Relaxed point defects in Bi7Ta3O18 (P1)

Each is one defect in a periodic cell, named by the atoms that it adds and removes. Nearby atoms may have rearranged, and its site needn't be the most stable one. Unless it was free, the lattice is the bulk crystal's, which may come from another functional.

One interstitial Cu atom (Bi28CuO72Ta12, charge +1), loosely relaxed in r2SCAN:
113
Lattice="-6.6454 -7.6149 0.0366 -6.665 7.6111 0.0318 1.1453 3.7917 -16.2097" pbc="T T T"
Bi -12.119 3.754 -16.096
Bi -9.014 1.874 -15.952
Bi -2.328 1.87 -15.936
Bi -8.98 5.684 -15.946
Bi -2.317 5.749 -15.87
O -4.477 -1.665 -15.251
O -7.287 0.005 -15.161
O -4.475 1.571 -15.221
O -4.499 5.959 -15.191
O -7.313 7.644 -15.18
O -4.466 9.187 -15.209
O -7.809 3.817 -15.092
O -1.232 3.828 -15.013
O -9.045 5.986 -13.686
O -9.039 1.606 -13.648
O -2.409 1.594 -13.625
O -10.726 3.78 -13.596
O -4.082 3.785 -13.614
O -2.401 6.025 -13.603
Ta -4.393 -1.934 -13.146
Bi -7.507 0.039 -13.093
Ta -11.077 1.881 -13.126
Ta -4.414 1.891 -13.145
Ta -4.416 5.679 -13.118
Bi -7.539 7.593 -13.123
O -4.831 -0.022 -12.964
O -6.31 2.233 -12.994
Bi -7.922 3.796 -12.986
O -6.311 9.854 -12.977
O -6.272 -2.283 -12.915
Bi -1.263 3.802 -12.935
O -6.304 5.342 -12.919
O -4.847 7.591 -12.936
O -3.699 -2.141 -11.395
O -10.449 2.105 -11.333
O -3.853 2.116 -11.335
O -3.763 5.434 -11.345
O -2.822 -0.002 -9.772
Bi -6.264 -3.737 -9.656
O -9.476 -0.015 -9.742
O -8.003 2.299 -9.662
O -1.359 2.313 -9.704
Bi -6.285 3.881 -9.627
O -7.996 5.337 -9.578
O -7.995 -2.289 -9.534
Ta -3.235 -1.891 -9.465
Bi -6.699 -0.036 -9.503
Ta -9.838 1.894 -9.492
Ta -3.187 1.9 -9.51
Ta -3.252 5.722 -9.455
Bi -6.714 7.565 -9.521
O -5.241 -1.636 -9.183
O -10.298 3.796 -9.085
O -3.648 3.798 -9.079
O -5.255 5.988 -9.135
O -11.878 1.561 -8.992
O -5.224 1.559 -8.996
O -6.335 -3.891 -7.567
O -3.128 -1.598 -7.488
O -9.765 1.586 -7.465
O -3.114 1.614 -7.479
O -6.373 3.744 -7.52
O -9.808 -1.603 -7.414
O -6.921 0.077 -7.428
O -6.959 7.672 -7.448
Bi -11.998 1.817 -6.707
Bi -5.329 1.839 -6.733
Bi -2.027 3.815 -6.736
Bi -8.726 3.793 -6.64
Bi -5.271 5.613 -6.259
Bi -5.394 -2.081 -6.234
Bi -2.149 -0.055 -6.215
Bi -8.783 0.012 -6.157
O -10.784 3.752 -5.682
O -4.026 3.827 -5.714
O -4.414 -0.112 -5.478
O -11 -0.057 -5.355
O -1.044 2.318 -5.363
O -7.802 -2.255 -5.319
O -7.925 2.255 -5.26
O -8.026 5.377 -5.244
O -5.59 -2.248 -3.87
O -5.622 5.331 -3.936
O -7.165 7.617 -3.867
O -7.211 -0.002 -3.792
O -5.638 2.194 -3.644
Ta -0.896 1.909 -3.479
O -5.602 -5.375 -3.352
Bi -4.72 0.045 -3.364
O -2.871 1.55 -3.377
Bi -4.05 -3.832 -3.286
Ta -7.622 -1.929 -3.322
Ta -7.627 1.907 -3.328
Bi -4.08 3.729 -3.341
Ta -7.56 5.718 -3.324
Bi -11.155 -0.005 -3.166
O -9.461 -1.526 -3.088
O -9.524 1.538 -3.07
O -7.888 -3.82 -2.885
O -2.717 -1.394 -2.894
O -7.852 3.812 -2.857
Cu -2.504 0.251 -1.685
O -7.006 -1.609 -1.48
O -6.864 5.997 -1.507
O -0.852 1.361 -1.448
O -7.192 1.548 -1.406
O -4.398 -3.731 -1.034
O -4.407 3.804 -1.027
O -4.407 0.028 -0.651
O -11.167 0.017 -0.547
Bi -6.57 3.789 -0.373
Bi -6.554 -3.778 -0.347
Bi -6.578 0.017 0.033

One interstitial Cu atom (Bi28CuO72Ta12, charge +3), loosely relaxed in r2SCAN:
113
Lattice="-6.6454 -7.6149 0.0366 -6.665 7.6111 0.0318 1.1453 3.7917 -16.2097" pbc="T T T"
Bi -5.455 3.79 -16.167
Bi -8.996 1.877 -15.983
Bi -2.328 1.885 -15.983
Bi -8.967 5.675 -15.985
Bi -2.319 5.702 -15.969
Bi -12.045 3.802 -15.887
O -4.46 -1.66 -15.265
O -4.465 9.231 -15.258
O -7.295 0.007 -15.198
O -4.489 1.576 -15.242
O -4.504 5.984 -15.248
O -7.312 7.562 -15.219
O -7.9 3.798 -15.1
O -1.218 3.809 -15.099
O -9.041 1.586 -13.67
O -2.399 1.591 -13.685
O -4.071 3.789 -13.655
O -9.047 5.992 -13.695
O -2.405 5.997 -13.686
O -10.694 3.789 -13.614
Ta -4.407 1.895 -13.165
Ta -4.418 5.679 -13.175
Bi -7.548 7.584 -13.156
Ta -4.367 -1.915 -13.134
Bi -7.523 0.001 -13.131
Ta -11.054 1.872 -13.147
O -6.286 9.864 -13.059
O -6.254 -2.29 -12.998
O -4.804 -0.016 -12.968
O -6.297 2.236 -13.018
Bi -7.934 3.781 -12.997
Bi -1.25 3.793 -13.004
O -6.299 5.336 -13.003
O -4.82 7.593 -12.972
O -3.716 -2.146 -11.377
O -3.807 2.129 -11.362
O -3.804 5.457 -11.369
O -10.449 2.127 -11.345
O -9.449 -0.003 -9.767
O -2.788 0.002 -9.768
O -7.974 2.314 -9.68
O -1.302 2.274 -9.701
Bi -6.299 3.846 -9.683
Bi -6.225 -3.74 -9.644
O -7.958 -2.283 -9.619
O -7.966 5.343 -9.613
Ta -3.198 -1.886 -9.468
Bi -6.631 -0.016 -9.518
Ta -9.817 1.902 -9.526
Ta -3.159 1.912 -9.537
Ta -3.182 5.718 -9.549
Bi -6.706 7.613 -9.54
O -5.207 -1.634 -9.147
O -10.254 3.799 -9.075
O -3.57 3.81 -9.095
O -11.835 1.573 -8.986
O -5.189 1.602 -9.019
O -5.201 5.999 -9.024
O -6.337 3.787 -7.58
O -6.318 -3.855 -7.549
O -9.739 -1.601 -7.464
O -3.1 -1.605 -7.478
O -9.729 1.613 -7.47
O -3.095 1.612 -7.487
O -6.939 7.665 -7.47
O -6.876 0.071 -7.447
Bi -11.908 1.848 -6.711
Bi -5.282 1.899 -6.716
Bi -8.728 3.764 -6.688
Bi -2.055 3.849 -6.748
Bi -5.187 5.691 -6.668
Bi -5.358 -2.038 -6.292
Bi -8.723 0.025 -6.155
Bi -2.155 -0.023 -6.228
O -4.083 3.881 -5.796
O -10.759 3.76 -5.72
O -10.956 -0.037 -5.421
O -4.383 -0.04 -5.439
O -7.788 -2.25 -5.324
O -1.281 2.302 -5.274
O -7.928 2.267 -5.249
O -8.007 5.335 -5.218
O -5.583 -2.225 -3.867
O -7.244 0.008 -3.761
O -7.117 7.612 -3.842
O -5.634 2.212 -3.638
Ta -0.81 1.962 -3.486
O -5.608 5.316 -3.5
O -5.578 -5.342 -3.445
Ta -7.476 5.646 -3.436
Bi -4.01 -3.789 -3.279
Ta -7.611 -1.928 -3.335
Bi -4.732 0.013 -3.305
Ta -7.617 1.917 -3.326
Bi -4.068 3.736 -3.317
Bi -11.1 0.003 -3.215
O -9.476 -1.585 -3.104
O -2.786 1.344 -2.977
O -9.52 1.591 -3.033
O -7.843 -3.828 -2.868
O -2.791 -1.349 -2.941
O -7.875 3.832 -2.841
Cu -1.963 0.002 -1.978
O -7.023 -1.605 -1.485
O -0.84 1.365 -1.397
O -7.185 1.611 -1.381
O -7.482 6.264 -1.378
O -4.41 -3.745 -1.08
O -4.414 3.788 -1.087
O -11.209 -0.015 -0.626
O -4.508 0.008 -0.619
Bi -6.603 3.723 -0.369
Bi -6.569 -3.768 -0.345

One interstitial Cu atom (Bi28CuO72Ta12, charge -1), loosely relaxed in r2SCAN:
113
Lattice="-6.6454 -7.6149 0.0366 -6.665 7.6111 0.0318 1.1453 3.7917 -16.2097" pbc="T T T"
Bi -5.595 3.77 -16.149
Bi -2.368 1.953 -15.962
Bi -9.155 1.926 -15.858
Bi -2.475 5.689 -15.862
Bi -9.176 5.711 -15.841
O -4.636 5.995 -15.152
O -4.631 9.217 -15.181
O -4.639 -1.619 -15.135
O -7.498 -0.047 -15.104
O -7.453 7.725 -15.096
O -4.965 1.583 -15.028
O -8.06 3.791 -14.946
O -1.36 3.81 -14.911
O -9.201 1.597 -13.6
O -4.257 3.773 -13.576
O -9.217 6.028 -13.6
O -2.555 5.975 -13.611
O -10.886 3.783 -13.523
O -2.605 1.587 -13.307
Ta -4.573 -1.938 -13.071
Ta -11.233 1.895 -13.069
Ta -4.612 1.881 -13.092
Ta -4.576 5.676 -13.088
Bi -7.698 -0.007 -13.041
Bi -7.746 7.637 -13.031
O 0.208 2.243 -12.902
O -4.948 7.593 -12.86
O -6.431 -2.304 -12.786
O -5.006 -0.034 -12.797
Bi -8.096 3.783 -12.84
Bi -1.47 3.768 -12.827
O -6.437 5.304 -12.832
O -6.5 2.247 -12.707
O -3.791 -2.186 -11.342
O -10.528 2.118 -11.298
O -3.832 5.417 -11.337
O -4.051 2.196 -11.209
O -9.441 -0.026 -9.816
O -2.816 -0.014 -9.84
O -1.332 2.304 -9.795
Bi -6.17 -3.753 -9.671
O -7.94 -2.32 -9.673
O -7.964 2.305 -9.713
Bi -6.2 3.806 -9.684
O -7.949 5.293 -9.658
Ta -3.155 -1.901 -9.471
Bi -6.598 -0.056 -9.508
Ta -9.798 1.873 -9.48
Ta -3.167 1.895 -9.53
Ta -3.169 5.701 -9.487
Bi -6.607 7.582 -9.527
O -5.196 -1.664 -9.109
O -10.24 3.778 -9.064
O -5.189 5.984 -9.083
O -11.815 1.544 -8.96
O -3.582 3.801 -9.035
O -5.186 1.535 -8.929
O -6.278 -3.891 -7.578
O -6.293 3.704 -7.582
O -9.633 -1.587 -7.482
O -3.018 -1.594 -7.513
O -9.634 1.551 -7.492
O -3.017 1.563 -7.501
O -6.858 0.031 -7.429
O -6.873 7.719 -7.45
Bi -5.299 1.811 -6.652
Bi -8.602 3.726 -6.725
Bi -1.911 3.758 -6.745
Bi -12.02 1.803 -6.596
Bi -5.175 5.534 -6.417
Bi -5.266 -2.077 -6.233
Bi -8.701 -0.011 -6.167
Bi -2.073 -0.024 -6.214
O -3.917 3.736 -5.71
O -10.594 3.798 -5.623
O -7.519 5.343 -5.588
O -4.364 -0.091 -5.458
O -0.9 2.231 -5.47
O -7.625 -2.275 -5.386
O -10.986 -0.065 -5.441
O -7.643 2.212 -5.387
O -5.364 5.287 -4.061
O -6.981 7.592 -3.947
O -5.459 -2.276 -3.848
O -7.022 -0.031 -3.798
O -5.444 -5.429 -3.645
O -5.449 2.119 -3.631
Ta -7.283 5.636 -3.641
O -2.551 -1.539 -3.54
O -2.698 1.497 -3.473
Ta -7.482 -1.932 -3.374
Ta -7.458 1.857 -3.381
Ta -0.769 1.85 -3.444
Bi -3.935 3.677 -3.352
Bi -3.967 -3.845 -3.283
O -9.335 -1.542 -3.263
Bi -11.028 0.013 -3.27
Bi -4.372 0 -3.287
O -9.366 1.49 -3.306
O -7.669 3.792 -3.054
O -7.738 -3.85 -2.991
O -6.692 5.998 -1.759
Cu -2.05 -1.321 -1.656
O -7.217 -6.144 -1.517
O -7.036 -1.617 -1.489
O -7.221 1.601 -1.443
O -4.588 -3.811 -1.03
O -4.558 3.76 -1.037
O -11.285 0.042 -0.494
O -4.703 0.078 -0.537
Bi -6.689 3.774 -0.368
Bi -6.7 -3.773 -0.286
Bi -0.144 -0.074 -0.051

One interstitial Cu atom (Bi28CuO72Ta12, atomic moments summing to 0.8 μB), loosely relaxed in r2SCAN:
113
Lattice="-6.6454 -7.6149 0.0366 -6.665 7.6111 0.0318 1.1453 3.7917 -16.2097" pbc="T T T"
Bi -5.477 3.788 -16.153
Bi -5.496 11.338 -16.166
Bi -2.191 1.98 -16.053
Bi -9.03 1.896 -15.917
Bi -9.028 5.705 -15.911
Bi -2.351 5.714 -15.9
O -4.514 -1.649 -15.226
O -7.354 0.012 -15.156
O -4.671 1.598 -15.154
O -4.524 5.975 -15.189
O -7.324 7.728 -15.166
O -4.495 9.203 -15.211
O -7.934 3.825 -15.026
O -1.274 3.848 -14.959
O -9.089 6.034 -13.666
O -9.078 1.612 -13.632
O -10.759 3.792 -13.582
O -4.119 3.795 -13.601
O -2.433 6.018 -13.633
O -2.45 1.634 -13.501
Ta -4.462 1.892 -13.171
Ta -4.443 -1.927 -13.127
Bi -7.557 0.026 -13.085
Ta -11.115 1.897 -13.116
Ta -4.453 5.693 -13.124
Bi -7.616 7.655 -13.108
O -6.342 9.876 -12.954
O -6.308 -2.285 -12.871
O -4.875 -0.019 -12.924
O -6.363 2.254 -12.903
Bi -7.965 3.804 -12.921
Bi -1.348 3.794 -12.881
O -6.324 5.329 -12.908
O -4.856 7.607 -12.923
O -3.718 -2.148 -11.385
O -3.763 5.447 -11.359
O -10.467 2.121 -11.327
O -3.923 2.138 -11.302
O -9.46 -0.009 -9.765
O -2.81 -0.001 -9.792
Bi -6.246 -3.736 -9.662
O -7.99 2.307 -9.673
O -1.354 2.318 -9.746
O -7.976 -2.289 -9.587
Bi -6.257 3.873 -9.641
O -7.977 5.332 -9.609
Ta -3.211 -1.889 -9.469
Bi -6.669 -0.035 -9.525
Ta -9.824 1.897 -9.498
Ta -3.189 1.904 -9.542
Ta -3.229 5.724 -9.473
Bi -6.692 7.573 -9.531
O -5.222 -1.635 -9.168
O -10.275 3.796 -9.083
O -3.624 3.806 -9.075
O -5.233 5.993 -9.145
O -11.857 1.555 -8.987
O -5.21 1.556 -8.982
O -6.321 -3.885 -7.568
O -3.086 -1.595 -7.5
O -9.744 1.577 -7.474
O -3.088 1.6 -7.492
O -6.347 3.742 -7.541
O -6.938 7.686 -7.457
O -9.746 -1.595 -7.446
O -6.911 0.06 -7.447
Bi -11.962 1.816 -6.698
Bi -5.301 1.838 -6.715
Bi -8.676 3.778 -6.667
Bi -2.015 3.797 -6.748
Bi -5.281 5.583 -6.28
Bi -5.363 -2.076 -6.232
Bi -8.76 -0.013 -6.163
Bi -2.125 -0.043 -6.214
O -10.733 3.764 -5.695
O -4.013 3.793 -5.736
O -4.403 -0.088 -5.472
O -7.764 -2.252 -5.352
O -10.999 -0.057 -5.394
O -1.087 2.293 -5.366
O -7.82 5.361 -5.361
O -7.838 2.261 -5.287
O -5.539 5.3 -3.987
O -5.566 -2.267 -3.88
O -7.109 7.612 -3.896
O -7.157 -0.009 -3.803
O -5.58 2.171 -3.627
O -5.564 -5.391 -3.452
Ta -0.857 1.899 -3.472
Ta -7.466 5.685 -3.402
Bi -4.02 -3.826 -3.289
Ta -7.582 -1.93 -3.338
Bi -4.639 0.064 -3.337
O -2.824 1.492 -3.291
Ta -7.588 1.886 -3.342
Bi -4.023 3.71 -3.334
Bi -11.122 0 -3.199
O -9.431 -1.537 -3.148
O -2.659 -1.458 -3.114
O -9.484 1.521 -3.134
O -7.848 -3.826 -2.915
O -7.803 3.805 -2.9
Cu -2.247 -0.039 -1.721
O -6.72 5.985 -1.617
O -7.022 -1.596 -1.493
O -7.426 -6.232 -1.443
O -7.206 1.561 -1.416
O -4.428 -3.694 -1.072
O -4.436 3.798 -1.053
O -11.181 0.049 -0.561
O -4.558 0.056 -0.606
Bi -6.589 3.777 -0.39
Bi -6.565 -3.746 -0.313

One interstitial Cu atom (Bi28CuO72Ta12, charge +2, atomic moments summing to 0.9 μB), loosely relaxed in r2SCAN:
113
Lattice="-6.6454 -7.6149 0.0366 -6.665 7.6111 0.0318 1.1453 3.7917 -16.2097" pbc="T T T"
Bi -8.997 1.875 -15.983
Bi -2.335 1.876 -15.986
Bi -12.069 3.8 -15.957
Bi -8.972 5.674 -15.984
Bi -2.321 5.71 -15.968
O -4.447 -1.645 -15.254
O -7.294 -0.004 -15.192
O -4.482 1.575 -15.234
O -4.499 5.985 -15.239
O -7.313 7.573 -15.212
O -4.453 9.214 -15.248
O -7.898 3.799 -15.094
O -1.219 3.811 -15.098
O -9.033 1.589 -13.661
O -2.393 1.59 -13.678
O -9.038 5.99 -13.689
O -2.401 5.999 -13.678
O -10.683 3.788 -13.598
O -4.062 3.79 -13.639
Ta -4.409 1.892 -13.172
Ta -4.418 5.683 -13.176
Ta -4.369 -1.919 -13.139
Bi -7.522 0.002 -13.13
Ta -11.055 1.877 -13.149
Bi -7.545 7.585 -13.148
O -6.286 9.866 -13.05
O -6.254 -2.293 -12.986
O -4.808 -0.017 -12.96
O -6.295 2.238 -13.013
Bi -7.94 3.782 -12.994
Bi -1.255 3.793 -13.008
O -6.297 5.333 -12.997
O -4.823 7.594 -12.964
O -3.709 -2.138 -11.382
O -3.803 2.123 -11.363
O -3.802 5.466 -11.366
O -10.452 2.117 -11.341
O -9.447 -0.002 -9.766
O -2.781 0.003 -9.778
O -7.975 2.316 -9.684
O -1.303 2.279 -9.703
Bi -6.294 3.849 -9.684
Bi -6.22 -3.738 -9.644
O -7.959 -2.283 -9.617
O -7.965 5.341 -9.621
Ta -3.197 -1.883 -9.467
Bi -6.635 -0.014 -9.517
Ta -9.818 1.903 -9.521
Ta -3.158 1.911 -9.539
Ta -3.184 5.718 -9.542
Bi -6.702 7.614 -9.537
O -5.206 -1.628 -9.16
O -10.259 3.802 -9.086
O -3.577 3.809 -9.106
O -11.839 1.576 -8.985
O -5.189 1.598 -9.022
O -5.208 5.998 -9.029
O -6.318 -3.854 -7.551
O -6.336 3.781 -7.585
O -9.747 -1.598 -7.466
O -3.089 -1.597 -7.488
O -9.734 1.612 -7.474
O -3.094 1.606 -7.491
O -6.937 7.669 -7.469
O -6.884 0.072 -7.448
Bi -11.905 1.853 -6.698
Bi -5.275 1.898 -6.709
Bi -8.711 3.785 -6.672
Bi -2.04 3.829 -6.731
Bi -5.19 5.684 -6.654
Bi -5.364 -2.037 -6.26
Bi -2.141 -0.027 -6.21
Bi -8.725 0.027 -6.149
O -4.086 3.871 -5.81
O -10.755 3.765 -5.731
O -4.377 -0.043 -5.453
O -10.969 -0.042 -5.428
O -7.798 -2.245 -5.333
O -7.927 2.264 -5.262
O -1.267 2.301 -5.274
O -7.983 5.341 -5.228
O -5.589 -2.237 -3.886
O -7.237 0.008 -3.795
O -7.151 7.613 -3.828
O -5.639 2.22 -3.65
Ta -0.846 1.947 -3.45
O -5.631 5.322 -3.506
O -5.598 -5.352 -3.448
Ta -7.513 5.659 -3.397
Bi -4.013 -3.793 -3.283
Ta -7.61 -1.918 -3.334
Bi -4.676 0.019 -3.307
Ta -7.613 1.907 -3.332
Bi -4.077 3.739 -3.321
Bi -11.122 0.004 -3.216
O -9.468 -1.556 -3.109
O -2.82 -1.412 -2.983
O -2.819 1.405 -3.025
O -9.514 1.561 -3.05
O -7.852 -3.812 -2.865
O -7.893 3.816 -2.843
Cu -2.027 0.001 -1.908
O -7.011 -1.584 -1.497
O -7.178 1.592 -1.393
O -7.414 6.202 -1.363
O -7.428 -6.192 -1.344
O -4.404 -3.75 -1.071
O -4.41 3.791 -1.078
O -11.195 -0.019 -0.629
O -4.502 0.011 -0.621
Bi -6.574 -3.795 -0.356
Bi -6.606 3.745 -0.383
Bi -6.6 0 0.032

One interstitial Mg atom (Bi28MgO72Ta12, charge +2), loosely relaxed in r2SCAN:
113
Lattice="-6.6454 -7.6149 0.0366 -6.665 7.6111 0.0318 1.1453 3.7917 -16.2097" pbc="T T T"
Bi -12.104 3.767 -16.077
Bi -5.496 3.83 -16.091
Bi -8.961 1.882 -16.008
Bi -2.334 1.907 -15.989
Bi -8.924 5.669 -15.974
Bi -2.318 5.666 -16.032
O -4.443 -1.65 -15.258
O -7.254 -0.027 -15.248
O -4.439 1.58 -15.24
O -4.451 5.98 -15.248
O -7.291 7.598 -15.212
O -4.447 9.208 -15.245
O -7.86 3.782 -15.084
O -1.226 3.817 -15.122
O -9.007 1.578 -13.687
O -2.361 1.601 -13.678
O -9.012 5.985 -13.678
O -2.36 5.993 -13.732
O -10.662 3.785 -13.619
O -4.007 3.786 -13.635
Ta -4.375 -1.927 -13.207
Bi -7.515 -0.019 -13.181
Ta -11.042 1.88 -13.18
Ta -4.392 1.89 -13.18
Ta -4.374 5.686 -13.158
Bi -7.522 7.599 -13.152
O -6.243 -2.296 -13.018
O -4.773 -0.023 -12.972
O -6.266 2.246 -13.044
Bi -7.913 3.779 -12.986
Bi -1.266 3.801 -13.026
O -6.256 5.316 -13.002
O -4.797 7.597 -12.966
O -6.268 9.871 -13.046
O -3.72 -2.165 -11.399
O -10.389 2.132 -11.366
O -3.826 2.115 -11.354
O -3.725 5.475 -11.391
O -9.383 0 -9.759
O -2.786 0 -9.795
O -1.328 2.305 -9.757
Bi -6.338 -3.763 -9.732
O -7.948 -2.278 -9.721
O -7.917 2.245 -9.721
O -7.93 5.374 -9.678
Ta -3.162 -1.904 -9.574
Bi -6.717 0.073 -9.584
Bi -6.248 3.869 -9.603
Bi -6.667 7.534 -9.575
Ta -9.799 1.908 -9.55
Ta -3.167 1.903 -9.54
Ta -3.197 5.733 -9.485
O -5.176 -1.613 -9.12
O -11.799 1.533 -9.057
O -10.151 3.798 -9.059
O -3.58 3.81 -9.098
O -5.19 5.997 -9.145
O -5.197 1.614 -8.99
O -6.392 -3.847 -7.643
O -9.621 -1.615 -7.48
O -3.071 -1.573 -7.519
O -6.916 0.059 -7.497
O -9.706 1.57 -7.474
O -3.087 1.614 -7.492
O -6.542 3.762 -7.509
O -6.937 7.672 -7.497
Bi -5.217 -1.834 -6.807
Bi -11.935 1.752 -6.813
Bi -5.283 1.874 -6.679
Bi -2.086 3.838 -6.722
Bi -8.732 3.762 -6.578
Bi -8.775 -0.034 -6.18
Bi -2.104 0.008 -6.205
Bi -5.482 5.587 -6.147
O -4.15 3.785 -5.787
O -4.424 -3.747 -5.707
O -4.384 -0.041 -5.517
O -11.032 -0.035 -5.442
O -1.025 2.397 -5.263
O -7.815 5.41 -5.345
O -7.69 -2.386 -5.218
O -7.912 2.245 -5.214
Mg -6.287 -3.802 -4.759
O -5.651 5.335 -3.876
O -0.569 0.017 -3.815
O -7.231 -0.016 -3.683
O -5.653 2.198 -3.517
O -5.68 -5.244 -3.45
O -5.705 -2.373 -3.429
Bi -4.548 -0.059 -3.289
Ta -7.574 1.885 -3.282
Bi -4.063 3.739 -3.315
Ta -7.59 5.721 -3.287
Ta -7.685 -1.859 -3.158
O -2.819 -1.542 -3.165
Bi -11.149 0.086 -3.196
O -2.913 1.509 -3.24
Ta -1.013 1.829 -3.243
Bi -3.896 -3.81 -3.147
O -9.571 -1.516 -3.147
O -9.537 1.562 -3.028
O -7.989 -3.821 -2.844
O -7.896 3.821 -2.847
O -7.065 6.068 -1.47
O -7.355 -6.092 -1.318
O -7.395 -1.562 -1.269
O -7.317 1.582 -1.311
O -4.395 3.824 -1.087
O -4.284 -3.794 -0.988
O -4.558 -0.009 -0.704
O -11.178 0.003 -0.637
Bi -6.558 -3.819 -0.366
Bi -6.58 3.764 -0.372

One interstitial Mg atom (Bi28MgO72Ta12), loosely relaxed in r2SCAN:
113
Lattice="-6.6454 -7.6149 0.0366 -6.665 7.6111 0.0318 1.1453 3.7917 -16.2097" pbc="T T T"
Bi -8.992 1.895 -15.962
Bi -2.341 1.87 -16.042
Bi -9.003 5.709 -15.991
Bi -2.315 5.717 -15.995
O -4.474 1.571 -15.251
O -4.473 5.984 -15.259
O -4.474 -1.594 -15.246
O -7.318 0.006 -15.22
O -7.291 7.62 -15.215
O -4.465 9.218 -15.248
O -7.891 3.823 -15.071
O -1.214 3.809 -15.135
O -2.395 1.58 -13.755
O -9.048 1.625 -13.663
O -4.062 3.794 -13.654
O -9.061 6.033 -13.712
O -2.392 5.991 -13.729
O -10.714 3.807 -13.613
Ta -4.387 -1.951 -13.221
Ta -11.088 1.887 -13.191
Ta -4.385 1.939 -13.23
Ta -4.423 5.712 -13.219
Bi -7.562 7.616 -13.164
Bi -7.52 0.006 -13.123
O -6.316 9.866 -13.067
O -6.289 -2.272 -13.017
O -6.294 2.261 -13.027
Bi -7.909 3.783 -12.984
Bi -1.263 3.824 -13.046
O -6.295 5.345 -13.031
O -4.824 7.608 -12.958
O -4.917 -0.005 -12.869
O -3.742 5.42 -11.466
O -3.77 -1.964 -11.426
O -3.758 1.955 -11.441
O -10.481 2.189 -11.404
Mg -4.75 -0.005 -10.839
O -9.698 -0.006 -9.846
O -2.974 -0.005 -9.813
Bi -6.329 -3.625 -9.627
O -8.148 2.273 -9.592
O -1.419 2.312 -9.615
Bi -6.31 3.616 -9.606
O -8.08 5.293 -9.568
Ta -3.423 5.705 -9.557
O -8.141 -2.298 -9.53
Ta -10.039 1.905 -9.544
Bi -6.774 7.595 -9.523
Ta -3.244 -1.938 -9.372
O -5.313 -1.503 -9.391
O -5.3 1.476 -9.427
Ta -3.249 1.929 -9.378
Bi -7.224 -0.024 -9.289
O -10.459 3.819 -9.158
O -3.816 3.78 -9.208
O -5.338 5.981 -9.245
O -11.959 1.581 -9.061
O -6.294 -3.733 -7.535
O -3.195 -1.565 -7.479
O -3.215 1.586 -7.478
O -9.86 1.677 -7.506
O -6.313 3.603 -7.516
O -3.28 5.964 -7.538
O -6.891 7.59 -7.462
O -6.267 0.043 -6.865
Bi -8.642 3.768 -6.652
Bi -1.966 3.857 -6.697
Bi -11.883 1.94 -6.561
Bi -8.619 -0.009 -6.462
Bi -5.211 5.679 -6.349
Bi -5.305 -1.829 -6.165
Bi -2.04 0.005 -6.166
Bi -5.335 1.877 -6.173
O -10.612 3.603 -5.624
O -3.889 4.038 -5.602
O -11.001 -0.03 -5.454
O -7.731 -2.191 -5.392
O -7.72 2.245 -5.36
O -1.298 2.275 -5.313
O -4.135 -0.05 -5.216
O -8.043 5.378 -5.249
O -0.638 0.015 -3.887
O -5.626 5.401 -3.868
O -5.57 -2.231 -3.798
O -7.183 0.014 -3.808
O -5.608 -5.393 -3.697
O -5.573 2.237 -3.735
Bi -4.044 -3.867 -3.359
Ta -7.557 -1.859 -3.363
Ta -7.555 1.884 -3.356
Ta -0.925 1.919 -3.383
Bi -11.098 0.016 -3.278
Bi -4.036 3.862 -3.32
Ta -7.598 5.718 -3.333
O -9.464 1.556 -3.171
O -9.452 -1.534 -3.147
Bi -4.384 0.019 -3.069
O -2.821 1.582 -2.988
O -7.834 -3.775 -2.916
O -2.775 -1.516 -2.863
O -7.815 3.801 -2.887
O -7.073 -1.548 -1.485
O -7.122 1.56 -1.456
O -6.965 6.038 -1.484
O -7.117 -6.03 -1.433
O -4.423 -3.808 -1.037
O -4.417 3.857 -1.002
O -11.168 0.032 -0.594
O -4.531 0 -0.543
Bi -6.599 -3.808 -0.418
Bi -6.584 3.816 -0.422
Bi -13.271 0.009 0.031
Bi -6.641 0.009 0.032
